Relaxed structures: amorphous Ge16Sb9Se50Te25

A learned potential made each cell by melting and quenching, and DFT then relaxed it at 0 K.

A cell of the glass, with its volume free (Ge16Sb8Se49Te25), relaxed in r2SCAN+rVV10:
98
Lattice="14.6978 0 0 0 14.6978 0 0 0 14.6978" pbc="T T T"
Te 1.713 10.893 0.264
Te 7.39 13.792 0.315
Ge 12.07 9.834 0.44
Se 6.521 8.859 0.543
Se 8.981 2.961 0.577
Te 3.896 1.779 0.732
Se 0.045 5.504 0.816
Se 0.614 14.301 0.817
Te 12.82 13.749 0.944
Se 4.979 5.578 1.415
Ge 13.567 3.547 1.538
Se 8.606 6.294 1.729
Te 3.641 12.475 1.718
Se 3.299 7.142 1.859
Se 12.138 7.912 1.881
Se 12.999 11.408 1.95
Se 5.668 1.885 2.548
Se 0.559 2.217 2.634
Ge 1.382 5.966 2.73
Ge 10.007 2.971 2.772
Ge 9.962 7.968 2.83
Se 7.849 13.405 2.789
Te 8.794 10.305 2.874
Se 11.93 4.36 3.117
Te 5.063 10.552 3.109
Se 10.487 0.805 3.519
Te 5.647 14.345 3.767
Ge 8.124 5.82 4.037
Se 0.78 7.841 4.095
Se 8.322 3.491 4.394
Te 1.227 3.955 4.387
Se 6.161 7.065 4.603
Sb 1.359 11.945 4.651
Se 13.578 12.945 4.877
Se 10.024 6.924 4.981
Se 2.571 14.246 5.081
Sb 12.382 1.356 5.246
Te 12.549 9.428 5.308
Te 3.723 9.539 5.258
Sb 13.649 6.771 5.647
Te 9.22 10.699 5.578
Se 3.258 5.332 6.403
Te 6.956 12.051 6.369
Se 11.125 14.202 6.64
Se 11.384 3.158 6.925
Ge 6.218 6.85 7.018
Se 4.499 1.773 7.079
Se 1.206 11.11 7.08
Ge 13.783 12.151 7.097
Ge 2.503 0.477 7.28
Se 5.208 10.455 7.275
Se 6.811 4.58 7.424
Se 0.947 2.297 7.607
Se 12.18 10.461 7.624
Se 7.951 1.297 7.774
Ge 10.31 1.316 7.909
Ge 3.043 3.467 7.907
Te 3.81 7.284 7.963
Sb 9.049 5.643 8.239
Te 0.162 6.751 8.168
Se 7.92 7.989 8.226
Se 13.691 13.998 8.557
Te 9.262 12.041 9.39
Se 2.903 14.128 9.405
Te 12.404 7.588 9.58
Ge 8.144 0.972 10.133
Se 3.5 4.054 10.13
Ge 0.729 13.388 10.051
Se 10.525 1.026 10.276
Se 0.686 11.022 10.541
Se 12.616 3.633 10.594
Te 3.113 10.327 10.642
Sb 1.055 3.449 10.934
Se 11.295 12.003 10.927
Te 7.325 13.304 10.881
Se 9.998 8.276 10.954
Te 8.774 4.95 11.057
Te 6.955 2.927 11.379
Ge 13.098 5.825 11.389
Se 0.76 5.916 11.748
Se 6.871 9.771 11.673
Se 14.196 14.561 11.741
Se 5.189 6.734 12.236
Ge 11.016 9.968 12.173
Sb 11.088 3.484 12.73
Te 3.393 13.654 12.782
Sb 7.502 7.649 13.091
Se 13.182 9.39 13.077
Se 4.904 0.962 13.175
Ge 1.183 0.321 13.287
Te 3.122 9.185 13.293
Se 1.581 2.652 13.399
Se 11.833 5.885 13.411
Sb 5.611 10.697 13.729
Te 4.674 4.717 13.761
Se 9.946 10.446 14.29
Te 9.608 0.586 14.492
Se 12.775 2.179 14.491

A cell of the glass, with its volume free (Ge16Sb10Se51Te25), relaxed in r2SCAN+rVV10:
102
Lattice="14.9458 0 0 0 14.9458 0 0 0 14.9458" pbc="T T T"
Se 6.759 3.993 0.381
Te 0.806 8.427 0.368
Se 1.903 10.705 0.493
Te 9.265 3.671 0.7
Se 11.839 13.228 0.72
Se 3.121 14.061 0.7
Se 3.951 7.688 0.936
Te 12.391 6.394 1.006
Sb 13.947 1.115 1.269
Se 5.697 11.063 1.488
Se 7.603 8.258 1.609
Se 1.237 2.39 1.674
Se 11.295 9.702 2.203
Ge 4.716 13.094 2.186
Sb 13.107 11.586 2.341
Se 8.634 12.474 2.281
Te 10.044 6.369 2.442
Sb 3.547 9.932 2.539
Se 6.102 0.043 2.645
Sb 5.705 6.75 2.583
Sb 2.185 0.264 2.864
Se 14.703 14.301 3.037
Se 1.917 6.094 3.529
Te 9.659 1.516 3.61
Ge 10.075 11.107 3.612
Te 0.873 8.421 3.695
Ge 8.13 14.289 3.754
Se 3.414 12.274 4.011
Se 11.741 12.586 4.385
Te 11.065 5.069 4.748
Te 5.052 8.494 4.708
Se 2.434 2.979 5.094
Se 8.95 9.718 5.134
Sb 6.786 11.159 5.076
Te 6.401 2.938 5.209
Se 13.374 1.682 5.536
Ge 1.938 5.196 5.773
Te 8.753 6.042 5.988
Se 14.352 12.103 6.047
Se 7.962 13.512 5.961
Te 10.784 1.561 6.126
Se 1.673 8.849 6.165
Se 12.644 8.78 6.399
Se 3.932 0.014 6.457
Ge 4.247 2.378 6.545
Se 14.799 5.369 6.856
Se 3.878 6.132 6.865
Se 1.196 13.408 6.857
Ge 14.666 9.93 6.953
Ge 14.019 3.127 7.306
Te 7.784 2.086 7.364
Se 6.548 10.545 7.585
Te 4.232 11.57 7.829
Te 8.487 4.687 8.299
Sb 5.469 14.031 8.289
Se 12.573 14.363 8.359
Se 12.041 3.89 8.458
Ge 11.663 9.217 8.51
Ge 14.895 14.689 8.538
Se 0.732 2.003 8.571
Te 10.237 11.406 8.741
Se 4.31 2.723 8.868
Te 3.776 5.243 9.27
Se 10.014 7.699 9.29
Se 0.16 10.059 9.326
Te 3.459 8.419 9.801
Te 6.024 7.384 9.858
Se 13.335 8.706 10.124
Sb 12.959 12.61 10.309
Se 3.904 14.719 10.386
Ge 9.241 9.654 10.47
Ge 13.026 4.373 10.566
Se 0.272 5.3 10.558
Se 0.405 13.813 10.692
Se 6.928 9.735 10.904
Se 7.862 14.71 11.052
Se 7.929 3.571 11.584
Te 3.015 11.941 11.746
Se 13.478 2.351 11.793
Se 11.59 5.669 11.94
Ge 5.666 14.361 11.932
Se 11.603 13.947 12.095
Ge 0.448 3.707 12.339
Te 2.932 9.244 12.381
Te 2.74 2.504 12.544
Se 10.452 9.679 12.545
Ge 7.83 1.482 12.718
Se 4.763 5.867 12.66
Se 5.387 12.171 12.762
Se 14.386 11.417 13.016
Se 8.501 6.874 13.079
Ge 6.974 5.08 13.177
Se 5.68 1.043 13.661
Ge 13.196 13.389 13.752
Se 14.916 0.063 14.046
Sb 12.227 4.19 14.011
Sb 6.833 8.675 14.04
Te 8.764 10.792 14.05
Te 3.433 4.447 14.345
Te 13.291 9.46 14.295
Se 14.752 4.714 14.426
Te 9.63 1.068 14.5

A cell of the glass, with its volume free (Ge16Sb8Se49Te25), relaxed in r2SCAN+rVV10:
98
Lattice="14.7165 0 0 0 14.7165 0 0 0 14.7165" pbc="T T T"
Ge 8.789 7.447 0.338
Se 10.139 11.844 0.473
Se 2.364 0.384 0.635
Ge 11.519 9.946 0.862
Te 13.361 5.135 1.062
Se 6.947 6.225 1.314
Ge 1.07 4.423 1.604
Se 8.74 0.02 1.767
Se 2.924 11.294 1.947
Se 10.352 8.147 1.96
Se 9.399 3.532 2.183
Ge 10.549 13.288 2.316
Se 2.434 6.236 2.388
Se 12.536 14.634 2.424
Se 5.108 2.587 2.529
Te 0.196 8.606 2.486
Se 13.148 10.526 2.499
Sb 1.341 13.338 2.453
Ge 2.989 1.505 2.62
Se 5.23 8.771 3.04
Se 1.089 2.78 3.321
Ge 9.169 1.585 3.49
Te 13.441 6.512 3.472
Ge 4.207 10.779 3.849
Te 9.242 5.283 4.018
Ge 11.544 1.22 4.179
Te 7.478 9.107 4.167
Se 10.068 12.144 4.346
Se 2.785 14.503 4.271
Se 12.667 3.291 4.541
Se 5.817 12.351 4.646
Sb 5.413 2.736 5.133
Te 14.492 11.98 5.087
Se 7.696 1.487 5.317
Te 6.081 5.459 5.4
Ge 11.982 12.652 5.687
Se 3.051 10.317 5.883
Te 10.716 4.028 6.038
Te 10.44 8.304 5.998
Se 11.758 0.223 6.361
Te 0.727 4.345 6.576
Te 2.041 6.793 6.61
Se 6.752 8.994 6.604
Te 13.056 8.33 6.691
Sb 5.296 11.271 6.924
Te 14.625 0.806 7.233
Se 0.37 13.008 7.338
Te 9.453 10.641 7.366
Te 2.617 1.862 7.537
Te 4.437 5.856 7.579
Se 5.878 14.684 7.558
Se 11.739 11.616 7.808
Se 8.132 2.877 8.347
Se 3.706 14.279 8.347
Te 13.534 3.881 8.557
Te 8.385 6.09 8.815
Se 9.203 14.037 8.769
Te 12.077 7.378 9.163
Sb 7.098 0.415 9.85
Se 2.944 11.243 9.756
Se 12.531 14.504 10.028
Te 3.095 2.595 10.221
Se 8.662 8.239 10.221
Te 2.764 8.747 10.208
Se 2.401 5.006 10.404
Se 6.462 9.045 10.417
Se 13.922 10.807 10.363
Sb 8.549 3.959 10.572
Se 6.808 12.565 10.568
Se 13.981 7.235 10.782
Ge 10.442 13.689 10.762
Se 11.185 3.49 10.857
Sb 14.588 4.673 11.065
Ge 1.146 11.836 11.226
Se 10.329 11.351 11.283
Se 1.311 14.2 11.29
Ge 13.776 14.502 12.018
Ge 12.473 11.086 12.239
Te 4.898 12.55 12.233
Se 6.001 5.857 12.275
Ge 6.235 8.22 12.631
Se 9.611 0.113 12.657
Ge 2.587 9.018 12.776
Sb 10.88 2.352 13.155
Se 1.542 11.043 13.423
Se 1.369 7.122 13.454
Te 13.637 1.844 13.552
Se 9.593 5.699 13.642
Se 12.42 9.084 13.55
Se 13.149 12.891 13.626
Se 8.052 9.27 13.774
Se 7.381 2.603 13.856
Te 4.95 1.497 14.047
Ge 7.353 4.94 14.03
Se 4.556 9.059 14.115
Se 2.194 3.732 14.351
Te 6.027 13.713 14.423
Sb 3.432 6.06 14.659

A cell of the glass, with its volume free (Ge16Sb10Se51Te25), relaxed in r2SCAN+rVV10:
102
Lattice="14.9223 0 0 0 14.9223 0 0 0 14.9223" pbc="T T T"
Te 4.288 8.64 0.003
Se 6.787 14.218 0.178
Se 7.673 4.222 0.311
Ge 1.925 12.251 0.325
Ge 13.899 10.353 0.498
Te 5.087 1.154 0.569
Sb 13.896 6.6 0.568
Se 10.516 14.592 0.773
Se 4.153 12.113 1.092
Te 11.753 9.256 1.524
Te 10.495 2.043 1.771
Se 2.129 2.39 1.809
Ge 13.101 2.218 1.85
Se 0.686 11.056 1.981
Se 4.74 4.882 2.212
Se 10.616 5.434 2.171
Ge 8.279 5.085 2.453
Se 0.002 7.451 2.849
Se 13.776 0.235 2.935
Sb 2.256 4.706 2.995
Se 7.56 7.274 2.996
Te 3.728 13.801 2.959
Se 6.557 10.689 3.131
Se 13.868 3.852 3.42
Se 3.899 8.437 3.619
Sb 8.327 12.681 3.594
Ge 5.413 6.584 3.702
Se 7.645 3.239 3.866
Te 12.826 8.471 3.916
Ge 14.2 1.832 4.704
Se 10.395 14.604 4.742
Se 9.796 10.901 4.845
Te 3.03 12.006 4.93
Se 13.428 12.492 4.972
Ge 5.554 11.424 5.135
Sb 10.541 3.001 5.249
Se 1.521 1.289 5.289
Te 2.655 3.536 5.61
Te 2.457 7.941 5.649
Se 6.802 13.405 5.603
Ge 11.17 12.622 5.747
Ge 7.399 4.422 5.964
Se 5.482 5.847 5.987
Se 9.573 5.317 6.204
Te 8.899 1.132 6.643
Se 12.792 2.036 6.562
Te 14.638 11.275 6.814
Se 6.018 9.874 6.875
Se 11.081 8.756 7.316
Se 6.965 2.836 7.649
Ge 3.937 9.012 7.552
Te 4.121 14.803 7.718
Se 0.679 13.33 7.954
Se 12.139 5.098 8.091
Se 10.748 12.452 8.084
Se 0.076 7.508 8.23
Ge 12.612 7.366 8.506
Sb 14.453 4.183 8.86
Se 11.856 14.328 8.935
Se 2.573 10.386 8.973
Te 3.304 4.074 9.051
Se 4.642 7.336 9.076
Te 6.509 14.224 9.172
Te 2.731 1.37 9.485
Ge 10.059 8.728 9.488
Se 8.533 6.923 9.745
Ge 13.94 13.369 9.654
Se 13.581 1.974 9.991
Te 9.439 2.25 10.152
Te 5.757 4.091 10.368
Se 9.155 10.686 10.367
Se 13.701 11.151 10.508
Te 0.589 7.667 10.709
Se 12.047 8.089 10.727
Se 5.598 10.732 10.821
Sb 3.686 8.969 10.893
Sb 10.333 5.689 11.208
Se 5.941 0.325 11.387
Te 14.555 5.154 11.503
Se 14.83 14.429 11.621
Te 11.752 2.248 11.729
Se 8.445 3.861 11.94
Sb 7.44 9.297 11.87
Te 4.086 13.569 12.146
Se 9.509 13.378 12.305
Ge 14.684 12.209 12.391
Te 4.382 5.226 12.55
Se 2.231 2.425 12.833
Se 1.836 11.199 13.059
Se 10.024 6.962 13.483
Ge 3.163 0.402 13.829
Te 6.065 7.052 13.755
Sb 8.806 0.414 13.855
Se 14.718 8.585 14.022
Te 10.039 11.555 14.014
Se 13.242 12.329 14.27
Se 13.779 2.648 14.534
Te 7.543 10.524 14.457
Sb 10.185 4.553 14.601
Ge 1.147 3.295 14.776
Se 1.378 5.672 14.794
Se 1.181 14.484 14.893

A cell of the glass, with its volume free (Ge16Sb8Se49Te25), relaxed in r2SCAN+rVV10:
98
Lattice="14.6945 0 0 0 14.6945 0 0 0 14.6945" pbc="T T T"
Se 5.957 7.844 0.306
Se 4.059 10.801 0.784
Ge 4.41 6.221 1.22
Se 12.592 13.396 1.23
Se 2.274 7.266 1.541
Te 8.033 7.317 1.626
Te 14.324 9.456 1.587
Te 2.202 12.35 1.722
Ge 10.329 12.853 1.766
Te 14.17 1.363 1.867
Se 9.443 3.253 2.074
Ge 8.349 1.139 2.185
Ge 5.127 2.864 2.268
Te 12.109 7.811 2.277
Se 3.018 1.795 2.386
Te 1.211 3.684 2.462
Te 12.891 5.151 2.458
Se 10.73 10.806 2.934
Ge 4.721 10.475 3.041
Se 5.087 5.074 3.19
Sb 13.203 11.662 3.294
Se 6.301 1.161 3.393
Se 7.02 10.948 3.453
Se 9.378 14.17 3.495
Ge 7.142 8.578 3.735
Se 0.42 0.041 3.838
Se 4.752 8.256 3.953
Se 3.104 11.809 4.123
Se 11.992 2.121 4.248
Te 8.66 4.269 4.252
Te 0.707 8.159 4.88
Se 1.498 3.952 5.005
Ge 13.27 0.508 5.333
Te 12.848 9.028 5.375
Te 8.692 7.642 5.57
Se 12.027 13.146 5.628
Ge 0.217 5.811 5.964
Te 10.215 2.885 6.133
Se 12.642 4.919 6.209
Se 3.344 0.631 6.437
Se 0.969 12.552 6.809
Se 9.564 11.146 6.922
Se 5.884 10.368 7.162
Se 6.546 13.617 7.217
Se 14.084 1.275 7.418
Ge 8.052 9.416 7.352
Ge 1.421 0.009 7.641
Te 7.265 1.443 7.569
Se 8.25 4.397 7.747
Se 13.141 9.897 7.813
Se 1.527 6.23 7.892
Se 11.691 6.327 7.896
Sb 13.314 12.472 7.907
Se 4.385 3.821 8.133
Ge 8.476 12.76 8.257
Se 2.648 9.824 8.388
Se 10.295 14.231 8.399
Sb 4.679 1.276 8.629
Sb 1.852 3.781 8.634
Te 5.2 6.74 8.746
Ge 10.209 4.74 9
Ge 4.892 9.288 9.038
Se 11.426 2.701 9.299
Se 8.484 8.353 9.428
Se 1.581 0.432 9.984
Ge 1.651 9.48 10.475
Se 7.802 12.084 10.469
Sb 9.954 0.965 10.558
Se 14.662 7.799 10.557
Ge 9.173 10.152 10.838
Se 11.454 10.761 10.931
Se 0.488 11.498 10.936
Sb 3.129 13.147 11.006
Te 6.454 3.688 11.145
Se 9.981 5.804 11.119
Te 13.891 3.798 11.166
Te 1.935 4.199 11.428
Te 5.038 6.028 11.425
Te 5.256 10.392 11.389
Se 12.159 14.449 11.366
Se 5.269 14.503 11.961
Se 3.278 8.87 12.123
Te 8.825 4.026 12.508
Sb 13.669 1.357 12.67
Ge 14.25 8.238 12.852
Se 8.725 9.381 13.016
Se 12.016 7.645 13.267
Se 2.062 13.51 13.367
Sb 11.268 10.164 13.461
Te 14.543 10.743 13.536
Te 1.342 6.506 13.903
Te 3.88 0.619 13.953
Se 11.779 2.416 14.128
Se 4.007 4.5 14.264
Te 13.456 4.458 14.394
Se 8.447 0.622 14.542
Te 8.623 12.768 14.478
Se 5.849 3.078 14.68

A cell of the glass, with its volume free (Ge16Sb10Se51Te25), relaxed in r2SCAN+rVV10:
102
Lattice="14.8133 0 0 0 14.8133 0 0 0 14.8133" pbc="T T T"
Te 12.736 6.981 0.023
Sb 9.494 0.292 0.117
Se 8.815 4.258 0.175
Te 4.67 13.136 0.482
Se 11.683 13.722 0.494
Ge 10.132 9.87 0.603
Te 14.25 3.563 0.83
Te 0.386 12.639 0.87
Te 3.214 7.65 1.304
Se 12.027 2.691 1.709
Se 5.028 9.36 1.734
Se 0.224 0.247 1.815
Sb 7.253 8.01 1.784
Se 11.094 8.041 1.84
Se 5.469 4.806 1.854
Ge 12.696 0.407 2.035
Te 3.526 1.26 2.108
Ge 7.558 3.749 2.137
Se 9.512 11.63 2.054
Te 2.718 12.045 2.132
Sb 0.018 7.632 2.895
Se 7.168 1.537 3.039
Te 13.161 9.914 3.401
Se 2.151 4.816 3.461
Te 8.308 9.966 3.588
Sb 4.357 3.405 3.765
Se 8.96 4.559 3.854
Se 13.04 5.873 3.862
Se 11.928 14.497 4.196
Se 0.149 2.296 4.427
Se 0.087 11.404 4.602
Te 5.533 13.203 4.632
Sb 9.118 2.072 4.743
Se 1.601 8.336 4.843
Te 8.278 13.516 4.901
Se 4.92 10.789 5.163
Ge 13.97 4.285 5.337
Se 5.564 7.428 5.276
Ge 13.139 1.236 5.524
Ge 2.124 6.131 5.455
Te 10.192 7.03 5.578
Se 11.205 11.346 5.848
Se 2.305 13.343 6.224
Se 12.005 3.213 6.266
Te 7.637 7.978 6.714
Ge 11.24 9.113 6.727
Se 4.123 6.165 6.789
Se 6.358 3.98 6.912
Se 2.676 2.342 7.035
Se 0.536 5.259 7.008
Ge 3.544 11.441 7.048
Se 8.198 2.524 7.17
Se 13.521 8.62 7.174
Sb 14.522 11.025 7.176
Te 9.415 12.572 7.249
Se 13.854 14.663 7.336
Ge 3.15 0.122 7.745
Se 1.991 9.88 7.912
Se 5.551 0.317 7.959
Ge 4.827 2.582 8.077
Se 11.952 5.808 8.843
Se 9.965 9.347 8.753
Se 5.003 12.074 8.86
Te 6.454 10.019 9.063
Se 10.733 1.416 9.212
Ge 13.075 0.979 9.252
Se 14.199 3.049 9.525
Te 8.208 5.887 9.708
Se 2.224 14.53 9.878
Ge 11.269 7.767 9.984
Se 2.558 5.369 10.055
Te 0.857 7.226 10.339
Se 4.637 2.945 10.446
Sb 5.372 6.022 10.495
Te 4.645 8.757 10.749
Sb 12.295 4.219 10.912
Se 13.083 9.059 10.915
Te 7.851 13.805 11.037
Ge 10.199 0.031 11.103
Se 11.753 13.043 11.076
Se 13.633 14.428 11.128
Sb 4.405 0.413 11.189
Se 8.455 3.778 11.153
Se 10.024 7.408 11.956
Te 2.124 11.571 12.002
Sb 1.385 3.298 12.105
Te 14.365 5.722 12.285
Se 10.312 1.59 12.872
Ge 11.887 8.581 12.926
Se 2.61 0.773 13.13
Se 5.883 6.026 13.088
Ge 7.221 4.099 13.201
Te 4.579 11.329 13.186
Se 13.982 2.377 13.378
Te 2.399 7.745 13.474
Te 8.222 12.898 13.631
Se 6.107 1.977 13.695
Te 0.671 9.89 13.667
Se 11.574 10.754 13.8
Se 2.664 4.299 14.219
Se 8.157 9.049 14.403
Ge 3.857 2.277 14.548
